Relaxed point defects in TiMg2O4 (Fd-3m)

Each is one defect in a periodic cell, named by the atoms that it adds and removes. Nearby atoms may have rearranged, and its site needn't be the most stable one. Unless it was free, the lattice is the bulk crystal's, which may come from another functional.

One O vacancy (Mg24O47Ti12), relaxed in r2SCAN:
83
Lattice="8.3783 4.1891 -4.1891 -20.9456 -16.7565 4.1891 -4.1891 8.3783 -4.1891" pbc="T T T"
Ti 1.043 9.428 -7.337
O -2.08 6.296 -6.277
Mg -0.003 6.286 -6.282
O -0.013 8.365 -6.275
O 4.198 8.394 -6.304
Ti 3.14 7.336 -5.233
O -12.554 -2.104 -4.167
O -10.464 -0.013 -4.202
Mg -8.379 0.005 -4.197
O -6.298 0.026 -4.175
O -8.356 2.085 -4.176
Mg -6.286 2.098 -4.165
O -4.217 2.11 -4.217
O 0.017 2.084 -4.178
O -6.274 4.168 -4.218
Mg -4.195 4.189 -4.195
O -2.115 4.205 -4.18
O 2.109 4.176 -4.205
Mg 4.186 4.193 -4.188
O 6.261 4.212 -4.173
O -4.179 6.266 -4.179
Mg -2.095 6.284 -4.195
O -0.013 6.299 -4.206
Ti -15.783 -3.209 -3.215
Ti -7.333 -3.137 -3.141
Ti -11.526 1.05 -3.146
Ti -3.147 1.051 -3.147
O -18.845 -6.272 -2.08
Mg -16.763 -6.284 -2.095
O -14.682 -6.295 -2.114
O -10.459 -6.262 -2.079
Mg -8.38 -6.282 -2.093
O -16.795 -4.222 -2.062
O -12.554 -4.163 -2.109
Mg -10.469 -4.187 -2.098
O -8.394 -4.202 -2.08
O -4.168 -4.166 -2.11
Mg -2.096 -4.151 -2.096
Mg -12.543 -2.091 -2.097
O -10.482 -2.107 -2.112
O -6.269 -2.073 -2.081
Mg -4.192 -2.082 -2.1
O -2.11 -2.09 -2.11
O -12.596 -0.021 -2.085
O -8.363 0.02 -2.114
Mg -6.287 0.002 -2.091
O -4.209 -0.007 -2.081
O 0.016 0.023 -2.117
Mg 2.097 0 -2.102
O -6.301 2.082 -2.103
O -2.089 2.116 -2.089
Mg -0.005 2.104 -2.1
O 2.079 2.083 -2.112
Mg -2.098 4.196 -2.098
Ti -13.621 -5.228 -1.054
Ti -5.232 -5.236 -1.054
Ti -9.422 -1.042 -1.05
Ti -1.043 -1.03 -1.043
O -16.745 -10.483 0.017
Mg -14.668 -10.463 -0.005
O -12.605 -10.431 -0.038
O -23.007 -8.411 -0.039
Mg -20.954 -8.373 -0.001
O -18.87 -8.359 0.016
O -14.653 -8.384 -0.019
Mg -12.569 -8.376 -0.002
O -10.489 -8.355 0.021
Mg -18.849 -6.282 -0.003
O -16.774 -6.269 -0.013
O -12.558 -6.29 0.01
Mg -10.478 -6.271 -0.003
O -8.398 -6.263 -0.017
O -10.459 -4.196 -0.019
Mg -8.377 -4.185 -0.003
O -6.296 -4.173 0.008
Mg -6.282 -2.092 -0.002
O -4.206 -2.074 -0.019
Ti -19.897 -11.516 1.046
O -20.964 -12.574 2.103
O -16.749 -12.552 2.083
Mg -14.669 -12.567 2.097
O -14.68 -10.484 2.079
Ti -17.81 -13.614 3.147
